Relaxed structures: Al0.0625Ga0.9375P/Al0.9375Ga0.0625P on Al0.1875Ga0.8125P(001)

Each layer is strained to the substrate's lattice, and an alloy is one quasirandom cell.

Bulk Al0.0625Ga0.9375P, strained in its (001) plane (Al0.0625Ga0.9375P), relaxed in r2SCAN+rVV10:
{"group": "P-4m2", "cell": {"a": 7.693, "c": 10.871}, "sites": [["Al", "1a", 0, 0, 0], ["Ga", "1b", 0.5, 0.5, 0], ["Ga", "1c", 0.5, 0.5, 0.5], ["Ga", "1d", 0, 0, 0.5], ["Ga", "2g", 0, 0.5, 0.5], ["Ga", "2g", 0, 0.5, 0.9999], ["Ga", "8l", 0.2501, 0.2502, 0.7498], ["P", "4j", 0, 0.25, 0.375], ["P", "4j", 0, 0.2501, 0.8749], ["P", "4k", 0.25, 0.5, 0.125], ["P", "4k", 0.2502, 0.5, 0.6248]]}

Bulk Al0.9375Ga0.0625P, strained in its (001) plane (Al0.9375Ga0.0625P), relaxed in r2SCAN+rVV10:
{"group": "P-4m2", "cell": {"a": 7.693, "c": 10.967}, "sites": [["Al", "1a", 0, 0, 0], ["Al", "1b", 0.5, 0.5, 0], ["Al", "1d", 0, 0, 0.5], ["Al", "2g", 0, 0.5, 0], ["Al", "2g", 0, 0.5, 0.4999], ["Al", "8l", 0.25, 0.2502, 0.2501], ["Ga", "1c", 0.5, 0.5, 0.5], ["P", "4j", 0, 0.25, 0.375], ["P", "4j", 0, 0.2501, 0.8748], ["P", "4k", 0.2499, 0.5, 0.625], ["P", "4k", 0.25, 0.5, 0.125]]}

A superlattice of the two layers (25 Al, 23 Ga and 48 P atoms), relaxed in r2SCAN:
96
Lattice="7.6933 0 0 0 7.6933 0 0 0 32.7565" pbc="T T T"
Al 0 0 0.672
Ga 3.847 0 0.675
Ga 0 3.846 0.674
Ga 3.847 3.846 0.674
P 1.923 0 2.035
P 5.771 0 2.035
P 1.924 3.847 2.035
P 5.77 3.847 2.035
Ga 1.925 1.924 3.395
Ga 5.768 1.924 3.395
Ga 1.925 5.77 3.395
Ga 5.768 5.77 3.395
P 0 1.923 4.753
P 3.847 1.925 4.754
P 0 5.77 4.753
P 3.847 5.769 4.754
Ga 0 0 6.112
Ga 3.847 0 6.112
Ga 0 3.847 6.112
Ga 3.847 3.847 6.112
P 1.923 0 7.471
P 5.77 0 7.471
P 1.924 3.847 7.47
P 5.769 3.847 7.47
Ga 1.924 1.925 8.829
Ga 5.769 1.925 8.829
Ga 1.924 5.768 8.829
Ga 5.769 5.768 8.829
P 0 1.923 10.189
P 3.847 1.923 10.19
P 0 5.77 10.189
P 3.847 5.77 10.19
Al 0 0 11.549
Ga 0 3.847 11.548
Ga 3.847 3.847 11.549
Ga 3.847 0 11.55
P 1.923 0 12.909
P 5.77 0 12.909
P 1.923 3.847 12.909
P 5.77 3.847 12.909
Ga 1.925 1.924 14.27
Ga 5.768 1.924 14.27
Ga 1.925 5.769 14.27
Ga 5.768 5.769 14.27
P 0 1.924 15.635
P 3.847 1.925 15.637
P 0 5.77 15.635
P 3.847 5.769 15.637
Al 0 0 16.999
Al 3.847 0 17
Al 0 3.847 17
Al 3.847 3.847 17.001
P 1.923 0 18.369
P 5.77 0 18.368
P 1.923 3.846 18.37
P 5.77 3.847 18.369
Al 1.923 1.923 19.74
Al 5.77 1.923 19.739
Al 1.923 5.77 19.738
Al 5.77 5.77 19.738
P 3.848 1.923 21.11
P 7.692 1.923 21.11
P 0 5.77 21.108
P 3.847 5.77 21.108
Al 0 3.848 22.479
Al 3.847 3.848 22.479
Al 0 7.692 22.479
Al 3.847 7.692 22.479
P 1.923 0 23.848
P 5.77 0.001 23.848
P 1.923 3.847 23.848
P 5.77 3.845 23.848
Al 1.923 1.923 25.218
Al 5.77 1.923 25.22
Al 1.923 5.77 25.217
Ga 5.77 5.77 25.218
P 0 1.923 26.588
P 3.847 1.923 26.588
P 0.001 5.77 26.589
P 3.845 5.77 26.588
Al 3.848 0 27.957
Al 7.692 0 27.958
Al 3.848 3.847 27.956
Al 7.692 3.847 27.958
P 5.77 0 29.33
P 1.925 3.848 29.325
P 5.769 3.847 29.328
P 1.924 7.692 29.328
Al 1.924 1.925 30.696
Al 5.77 1.925 30.698
Al 1.924 5.769 30.698
Al 5.77 5.769 30.698
P 0 1.923 32.063
P 3.846 1.923 32.063
P 0 5.77 32.063
P 3.847 5.77 32.064
